Relaxed surfaces of WCoP (P-62m)

Miller indices refer to the conventional cell with roughly a = 5.8 Å, c = 3.8 Å. A slab's termination, or an adsorbate's site, needn't be the most stable one. Unless it was free, the lattice is the bulk crystal's, which may come from another functional.

A (11-21) slab (12 Co, 12 P and 12 W atoms), relaxed in RPBE with the first 20 atoms held:
36
Lattice="6.9627 0 0 -0.3437 6.9542 0 0 0 22.8423" pbc="T T F"
P 5.504 1.026 6.094
P 0.753 5.548 6.094
W 6.266 3.31 6.511
W 2.997 6.421 6.511
Co 3.704 2.116 6.778
Co 1.931 3.804 6.778
W 1.12 1.176 6.893
P 4.165 4.376 7.154
Co 5.85 6.146 7.153
P 3.138 0.858 8.435
P 0.702 3.176 8.435
W 5.623 1.585 8.645
W 1.305 5.694 8.645
Co 5.863 4.258 9.037
Co 3.963 6.066 9.037
W 3.187 3.349 9.171
Co 1.335 1.403 9.546
P 6.275 6.593 9.592
P 5.229 3.056 10.75
P 2.794 5.374 10.75
W 3.757 0.915 10.996
W 0.729 3.798 10.996
Co 6.354 1.248 11.368
Co 0.933 6.408 11.368
W 5.29 5.558 11.49
P 1.74 1.828 11.839
Co 3.413 3.586 11.84
W 5.909 3.096 13.196
W 2.8 6.055 13.196
P 5.217 0.665 13.328
P 0.407 5.244 13.328
Co 3.295 1.673 13.588
Co 1.509 3.374 13.588
W 0.763 0.802 13.652
Co 5.322 5.592 13.995
P 3.742 3.932 14.129

A (11-21) slab (12 Co, 12 P and 12 W atoms), relaxed in RPBE with the first 20 atoms held:
36
Lattice="6.9627 0 0 -0.3437 6.9542 0 0 0 22.8423" pbc="T T F"
P 3.76 3.951 6.202
Co 5.344 5.615 6.352
W 0.759 0.798 6.657
Co 3.317 1.682 6.746
Co 1.516 3.396 6.746
P 5.235 0.678 7.056
W 5.919 3.116 7.142
P 0.419 5.262 7.056
W 2.82 6.066 7.142
P 1.748 1.837 8.435
Co 3.427 3.601 8.481
W 5.279 5.546 8.856
Co 6.398 1.309 8.991
Co 0.992 6.455 8.991
W 3.741 0.938 9.382
W 0.752 3.782 9.382
P 5.229 3.056 9.592
P 2.794 5.374 9.592
P 6.275 6.593 10.75
Co 1.335 1.403 10.796
W 3.23 3.394 11.193
Co 5.868 4.271 11.29
Co 3.976 6.072 11.29
W 5.639 1.592 11.726
W 1.312 5.711 11.726
P 3.179 0.909 11.838
P 0.751 3.22 11.838
P 4.192 4.404 13.209
Co 5.867 6.164 13.195
W 1.154 1.213 13.427
Co 3.721 2.133 13.555
Co 1.947 3.822 13.555
W 6.306 3.324 13.795
W 3.008 6.462 13.795
P 5.531 1.051 14.259
P 0.776 5.576 14.259

A (11-21) slab with N added as an adsorbate (12 Co, 1 N, 12 P and 12 W atoms), relaxed in RPBE with the first 20 atoms held:
37
Lattice="6.9627 0 0 -0.3437 6.9542 0 0 0 22.8423" pbc="T T F"
P 5.504 1.026 6.094
P 0.753 5.548 6.094
W 6.266 3.31 6.511
W 2.997 6.421 6.511
Co 3.704 2.116 6.778
Co 1.931 3.804 6.778
W 1.12 1.176 6.893
P 4.165 4.376 7.154
Co 5.85 6.146 7.153
P 3.138 0.858 8.435
P 0.702 3.176 8.435
W 5.623 1.585 8.645
W 1.305 5.694 8.645
Co 5.863 4.258 9.037
Co 3.963 6.066 9.037
W 3.187 3.349 9.171
Co 1.335 1.403 9.546
P 6.275 6.593 9.592
P 5.229 3.056 10.75
P 2.794 5.374 10.75
W 3.746 0.919 10.98
W 0.721 3.794 11.012
Co 0.947 6.431 11.339
Co 6.369 1.291 11.397
W 5.303 5.549 11.478
P 1.739 1.819 11.87
Co 3.427 3.583 11.854
P 5.172 0.625 13.205
W 2.814 6.004 13.195
W 5.91 3.107 13.33
P 0.409 5.288 13.276
Co 3.328 1.669 13.56
W 0.734 0.812 13.738
Co 1.558 3.453 13.655
Co 5.333 5.628 13.993
P 3.762 3.946 14.185
N 0.233 2.444 14.654

A (11-21) slab with N added as an adsorbate (12 Co, 1 N, 12 P and 12 W atoms), relaxed in RPBE with the first 20 atoms held:
37
Lattice="6.9627 0 0 -0.3437 6.9542 0 0 0 22.8423" pbc="T T F"
P 5.504 1.026 6.094
P 0.753 5.548 6.094
W 6.266 3.31 6.511
W 2.997 6.421 6.511
Co 3.704 2.116 6.778
Co 1.931 3.804 6.778
W 1.12 1.176 6.893
P 4.165 4.376 7.154
Co 5.85 6.146 7.153
P 3.138 0.858 8.435
P 0.702 3.176 8.435
W 5.623 1.585 8.645
W 1.305 5.694 8.645
Co 5.863 4.258 9.037
Co 3.963 6.066 9.037
W 3.187 3.349 9.171
Co 1.335 1.403 9.546
P 6.275 6.593 9.592
P 5.229 3.056 10.75
P 2.794 5.374 10.75
W 3.756 0.926 10.976
W 0.74 3.797 10.976
Co 6.368 1.268 11.35
Co 0.952 6.423 11.35
W 5.292 5.561 11.498
P 1.739 1.828 11.816
Co 3.423 3.596 11.85
W 5.849 3.13 13.173
W 2.838 5.996 13.173
P 5.191 0.671 13.289
P 0.414 5.218 13.289
W 0.753 0.792 13.712
Co 3.321 1.706 13.712
Co 1.54 3.401 13.713
Co 5.392 5.665 14.034
P 3.83 4.024 14.17
N 1.759 1.848 14.84
